Relaxed surfaces of MgHf3N4 (I4/mmm)

Miller indices refer to the conventional cell with roughly a = 4.5 Å, c = 9.0 Å. A slab's termination, or an adsorbate's site, needn't be the most stable one. Unless it was free, the lattice is the bulk crystal's, which may come from another functional.

A (001) slab (6 Hf, 2 Mg and 8 N atoms), relaxed in RPBE with the first 8 atoms held:
16
Lattice="4.5285 0 0 0 4.5285 0 0 0 21.8552" pbc="T T F"
Hf 0 0 9.802
N 2.264 0 9.802
N 0 2.264 9.802
Mg 2.264 2.264 9.802
N 0 0 12.104
Hf 2.264 0 12.079
Hf 0 2.264 12.079
N 2.264 2.264 12.053
N 0 0 7.42
N 2.264 2.264 7.511
Hf 2.264 0 7.668
Hf 0 2.264 7.668
Mg 0 0 14.346
N 2.264 0 14.332
N 0 2.264 14.332
Hf 2.264 2.264 14.263

A (001) slab (6 Hf, 2 Mg and 8 N atoms), relaxed in RPBE with the first 8 atoms held:
16
Lattice="4.5285 0 0 0 4.5285 0 0 0 21.8552" pbc="T T F"
N 0 0 6.17
N 2.264 2.264 6.261
Hf 2.264 0 6.418
Hf 0 2.264 6.418
Hf 0 0 8.552
N 2.264 0 8.552
N 0 2.264 8.552
Mg 2.264 2.264 8.552
Hf 2.264 0 10.81
Hf 0 2.264 10.81
N 0 0 10.856
N 2.264 2.264 10.896
Hf 2.264 2.264 13.045
Mg 0 0 13.096
N 2.264 0 13.088
N 0 2.264 13.088

A (001) slab (6 Hf, 2 Mg and 8 N atoms), relaxed in RPBE with the first 8 atoms held:
16
Lattice="4.5285 0 0 0 4.5285 0 0 0 21.8552" pbc="T T F"
Mg 0 0 6.259
N 2.264 0 6.273
N 0 2.264 6.273
Hf 2.264 2.264 6.343
N 0 0 8.501
Hf 2.264 0 8.527
Hf 0 2.264 8.527
N 2.264 2.264 8.552
Hf 0 0 10.791
N 2.264 0 10.819
N 0 2.264 10.819
Mg 2.264 2.264 10.788
Hf 2.264 0 12.943
Hf 0 2.264 12.943
N 2.264 2.264 13.1
N 0 0 13.185

A (001) slab with H added as an adsorbate (1 H, 12 Hf, 4 Mg and 16 N atoms), relaxed in RPBE with the first 16 atoms held:
33
Lattice="4.5285 4.5285 0 -4.5285 4.5285 0 0 0 21.8552" pbc="T T F"
N 0 0 6.17
N 0 4.529 6.17
N -2.264 2.264 6.261
N 2.264 2.264 6.261
Hf 0 2.264 6.418
Hf -2.264 4.529 6.418
Hf 2.264 4.529 6.418
Hf 0 6.793 6.418
Hf 0 0 8.552
Mg -2.264 2.264 8.552
N 0 2.264 8.552
Mg 2.264 2.264 8.552
N -2.264 4.529 8.552
Hf 0 4.529 8.552
N 2.264 4.529 8.552
N 0 6.793 8.552
Hf 0.035 2.264 10.824
N 2.265 2.264 10.83
Hf 2.264 4.493 10.827
Hf -2.265 4.564 10.827
Hf -0.036 6.793 10.83
N -0.001 0.001 10.863
N -2.265 2.264 10.917
N -0.001 4.528 10.863
N -0.007 2.264 13.053
N -2.265 4.519 13.052
Mg -0.002 4.53 13.115
N 2.264 4.538 13.052
Mg 4.527 4.528 13.115
N 0.012 6.793 13.051
Hf 2.26 6.793 13.057
Hf 2.256 2.264 13.349
H -2.259 6.793 15.237

A (001) slab with H added as an adsorbate (1 H, 12 Hf, 4 Mg and 16 N atoms), relaxed in RPBE with the first 16 atoms held:
33
Lattice="4.5285 4.5285 0 -4.5285 4.5285 0 0 0 21.8552" pbc="T T F"
Mg 0 0 6.259
Hf -2.264 2.264 6.343
N 0 2.264 6.273
Hf 2.264 2.264 6.343
N -2.264 4.529 6.273
Mg 0 4.529 6.259
N 2.264 4.529 6.273
N 0 6.793 6.273
N 0 0 8.501
Hf 0 2.264 8.527
Hf -2.264 4.529 8.527
N 0 4.529 8.501
Hf 2.264 4.529 8.527
Hf 0 6.793 8.527
N -2.264 2.264 8.552
N 2.264 2.264 8.552
Hf 0 0.059 10.792
Mg -2.248 2.265 10.821
N 0 2.264 10.813
Mg 2.248 2.265 10.821
N -2.264 4.528 10.836
Hf 0 4.469 10.792
N 2.264 4.528 10.836
N 0 6.793 10.825
Hf 0 6.793 12.926
Hf -2.264 4.528 12.963
Hf 2.264 4.528 12.963
N 0 4.546 13.126
N -2.25 6.793 13.078
N 2.25 6.793 13.078
N 0 9.04 13.126
Hf 0 2.264 13.233
H 0 2.266 15.143
